Relaxed surfaces of BaCaSi2N4 (P21/c)

Miller indices refer to the conventional cell with roughly a = 11.1 Å, b = 7.2 Å, c = 5.5 Å, beta = 92.8°. A slab's termination, or an adsorbate's site, needn't be the most stable one. Unless it was free, the lattice is the bulk crystal's, which may come from another functional.

A (100) slab (4 Ba, 4 Ca, 16 N and 8 Si atoms), relaxed in r2SCAN+rVV10:
32
Lattice="5.4634 0 0 0 7.3361 0 0 0 24.9065" pbc="T T F"
Ba 5.054 0.354 7.961
Ba 2.323 3.314 7.961
N 2.169 0.674 8.708
N 4.9 2.994 8.708
N 1.003 5.405 8.801
N 3.735 5.599 8.801
Si 5.045 4.646 9.296
Si 2.313 6.359 9.296
Si 1.931 1.082 10.41
Si 4.663 2.586 10.41
N 0.278 1.345 10.929
N 3.01 2.323 10.929
N 5.027 4.22 11.029
N 2.295 6.784 11.029
Ca 1.906 4.369 11.67
Ca 4.638 6.635 11.67
Ca 1.737 0.701 13.237
Ca 4.468 2.967 13.237
N 4.079 0.552 13.878
N 1.347 3.116 13.878
N 3.365 5.013 13.978
N 0.633 5.991 13.978
Si 1.711 4.75 14.497
Si 4.443 6.254 14.497
Si 4.061 0.978 15.61
Si 1.33 2.691 15.61
N 2.64 1.737 16.106
N 5.371 1.931 16.106
N 1.474 4.342 16.198
N 4.206 6.662 16.198
Ba 4.052 4.022 16.945
Ba 1.32 6.982 16.945

A (100) slab (8 Ba, 8 Ca, 32 N and 16 Si atoms), relaxed in r2SCAN+rVV10 with the first 36 atoms held:
64
Lattice="5.4634 0 0 0 7.3361 0 0 0 35.9516" pbc="T T F"
Ca 1.908 4.333 11.67
Ca 4.64 6.671 11.67
Ca 1.735 0.665 13.237
Ca 4.466 3.003 13.237
N 4.1 0.596 13.892
N 1.368 3.072 13.892
N 3.321 5.06 13.954
N 0.589 5.944 13.954
Si 1.692 4.733 14.496
Si 4.424 6.271 14.496
Si 4.097 1.014 15.618
Si 1.365 2.654 15.618
N 2.689 1.756 16.196
N 5.42 1.912 16.196
N 1.482 4.314 16.195
N 4.213 6.69 16.195
Ba 4.098 4.128 17.006
Ba 1.366 6.876 17.006
Ba 4.097 0.46 18.945
Ba 1.365 3.208 18.945
N 1.25 0.646 19.757
N 3.982 3.022 19.757
N 0.043 5.424 19.756
N 2.775 5.58 19.756
Si 4.098 4.682 20.334
Si 1.367 6.322 20.334
Si 1.04 1.065 21.456
Si 3.772 2.603 21.456
N 4.874 1.392 21.997
N 2.142 2.276 21.997
N 4.095 4.264 22.059
N 1.363 6.74 22.059
Ca 0.997 4.333 22.715
Ca 3.729 6.671 22.715
Ca 0.824 0.665 24.282
Ca 3.555 3.003 24.282
Ba 5.058 0.353 7.959
Ba 2.327 3.315 7.959
N 2.173 0.673 8.707
N 4.905 2.995 8.707
N 1.005 5.406 8.797
N 3.737 5.598 8.797
Si 5.047 4.648 9.296
Si 2.315 6.356 9.296
Si 1.941 1.079 10.409
Si 4.672 2.589 10.409
N 0.292 1.354 10.929
N 3.023 2.314 10.929
N 5.029 4.222 11.028
N 2.297 6.782 11.028
N 3.166 0.554 24.924
N 0.435 3.114 24.924
N 2.44 5.022 25.022
N 5.172 5.982 25.022
Si 0.791 4.747 25.543
Si 3.523 6.257 25.543
Si 3.148 0.98 26.655
Si 0.416 2.688 26.655
N 1.726 1.738 27.155
N 4.458 1.93 27.155
N 0.559 4.341 27.245
N 3.29 6.663 27.245
Ba 3.137 4.021 27.993
Ba 0.405 6.983 27.993
